Relaxed surfaces of SrSc7As4S4 (Pmmm)

Miller indices refer to the conventional cell with roughly a = 7.7 Å, b = 3.9 Å, c = 10.9 Å. A slab's termination, or an adsorbate's site, needn't be the most stable one. Unless it was free, the lattice is the bulk crystal's, which may come from another functional.

A (001) slab with S2ScSr beyond the crystal's formula (As4S6Sc8Sr2), relaxed in r2SCAN:
20
Lattice="3.8405 0 0 0 7.717 0 0 0 26.3109" pbc="T T F"
Sr 0 0 7.61
S 1.92 2.128 7.665
S 1.92 5.589 7.665
Sc 0 3.858 7.978
S 0 0 10.466
Sc 1.92 1.933 10.496
As 0 3.858 10.5
Sc 1.92 5.784 10.496
Sc 0 0 13.155
As 1.92 1.911 13.155
Sc 0 3.858 13.155
As 1.92 5.806 13.155
S 0 0 15.845
Sc 1.92 1.933 15.815
As 0 3.858 15.811
Sc 1.92 5.784 15.815
Sc 0 3.858 18.332
S 1.92 2.128 18.646
S 1.92 5.589 18.646
Sr 0 0 18.701

A (001) slab with S4Sc2 beyond the crystal's formula (As8S12Sc16Sr2), relaxed in r2SCAN:
38
Lattice="7.6809 0 0 0 7.717 0 0 0 26.3109" pbc="T T F"
Sr 0 0 7.48
S 1.917 2.137 7.785
S 5.764 2.137 7.785
S 1.917 5.58 7.785
S 5.764 5.58 7.785
Sc 0 3.858 8.002
Sc 3.84 3.858 7.951
S 0 0 10.438
Sc 1.943 1.895 10.433
Sc 5.738 1.895 10.433
Sc 1.943 5.822 10.433
Sc 5.738 5.822 10.433
S 3.84 0 10.474
As 0 3.858 10.53
As 3.84 3.858 10.493
Sc 3.84 0 13.138
Sc 3.84 3.858 13.146
Sc 0 0 13.173
As 1.92 1.912 13.155
As 5.761 1.912 13.155
Sc 0 3.858 13.165
As 1.92 5.805 13.155
As 5.761 5.805 13.155
S 0 0 15.837
As 0 3.858 15.818
As 3.84 3.858 15.781
S 3.84 0 15.873
Sc 1.897 1.895 15.878
Sc 5.784 1.895 15.878
Sc 1.897 5.822 15.878
Sc 5.784 5.822 15.878
Sc 3.84 3.858 18.309
Sc 0 3.858 18.36
S 1.924 2.137 18.526
S 5.757 2.137 18.526
S 1.924 5.58 18.526
S 5.757 5.58 18.526
Sr 3.84 0 18.831

A (001) slab with As2S8Sc9Sr3 beyond the crystal's formula (As14S20Sc30Sr6), relaxed in r2SCAN:
70
Lattice="7.6809 0 0 0 7.717 0 0 0 37.2218" pbc="T T F"
Sr 3.84 0 7.644
Sr 0 0 7.666
S 1.903 2.146 7.785
S 5.778 2.146 7.785
S 1.903 5.571 7.785
S 5.778 5.571 7.785
Sc 3.84 3.858 8.088
Sc 0 3.858 8.42
S 0 0 10.489
S 3.84 0 10.493
Sc 1.952 1.867 10.498
Sc 5.729 1.867 10.498
Sc 1.952 5.85 10.498
Sc 5.729 5.85 10.498
As 3.84 3.858 10.579
Sc 0 0 13.132
Sc 3.84 0 13.161
As 1.907 1.926 13.158
As 5.774 1.926 13.158
Sc 0 3.858 13.161
Sc 3.84 3.858 13.219
As 1.907 5.791 13.158
As 5.774 5.791 13.158
S 0 0 15.776
S 3.84 0 15.775
Sc 1.924 1.948 15.824
Sc 5.757 1.948 15.824
Sc 1.924 5.769 15.824
Sc 5.757 5.769 15.824
As 0 3.858 15.884
As 3.84 3.858 15.924
Sr 0 0 18.611
Sr 3.84 0 18.611
S 1.918 2.094 18.611
S 5.763 2.094 18.611
Sc 0 3.858 18.611
Sc 3.84 3.858 18.611
S 1.918 5.623 18.611
S 5.763 5.623 18.611
As 0 3.858 21.338
As 3.84 3.858 21.298
S 0 0 21.446
S 3.84 0 21.447
Sc 1.924 1.948 21.398
Sc 5.757 1.948 21.398
Sc 1.924 5.769 21.398
Sc 5.757 5.769 21.398
Sc 3.84 3.858 24.003
Sc 0 0 24.09
Sc 3.84 0 24.061
As 1.907 1.926 24.064
As 5.774 1.926 24.064
Sc 0 3.858 24.061
As 1.907 5.791 24.064
As 5.774 5.791 24.064
As 3.84 3.858 26.643
S 0 0 26.733
S 3.84 0 26.729
Sc 1.952 1.867 26.724
Sc 5.729 1.867 26.724
Sc 1.952 5.85 26.724
Sc 5.729 5.85 26.724
Sc 0 3.858 28.802
Sc 3.84 3.858 29.134
S 1.903 2.146 29.437
S 5.778 2.146 29.437
S 1.903 5.571 29.437
S 5.778 5.571 29.437
Sr 0 0 29.556
Sr 3.84 0 29.578

A (001) slab with As4S2Sc6 beyond the crystal's formula (As8S6Sc13Sr), relaxed in r2SCAN:
28
Lattice="3.8405 0 0 0 7.717 0 0 0 31.8004" pbc="T T F"
As 0 3.858 7.584
S 0 0 7.711
Sc 1.92 1.952 7.898
Sc 1.92 5.765 7.898
Sc 0 0 10.424
Sc 0 3.858 10.436
As 1.92 1.92 10.479
As 1.92 5.797 10.479
S 0 0 13.062
Sc 1.92 1.959 13.142
Sc 1.92 5.758 13.142
As 0 3.858 13.184
Sr 0 0 15.9
S 1.92 2.093 15.9
Sc 0 3.858 15.9
S 1.92 5.624 15.9
As 0 3.858 18.616
S 0 0 18.738
Sc 1.92 1.959 18.659
Sc 1.92 5.758 18.659
As 1.92 1.92 21.322
As 1.92 5.797 21.322
Sc 0 0 21.376
Sc 0 3.858 21.364
Sc 1.92 1.952 23.903
Sc 1.92 5.765 23.903
S 0 0 24.09
As 0 3.858 24.216
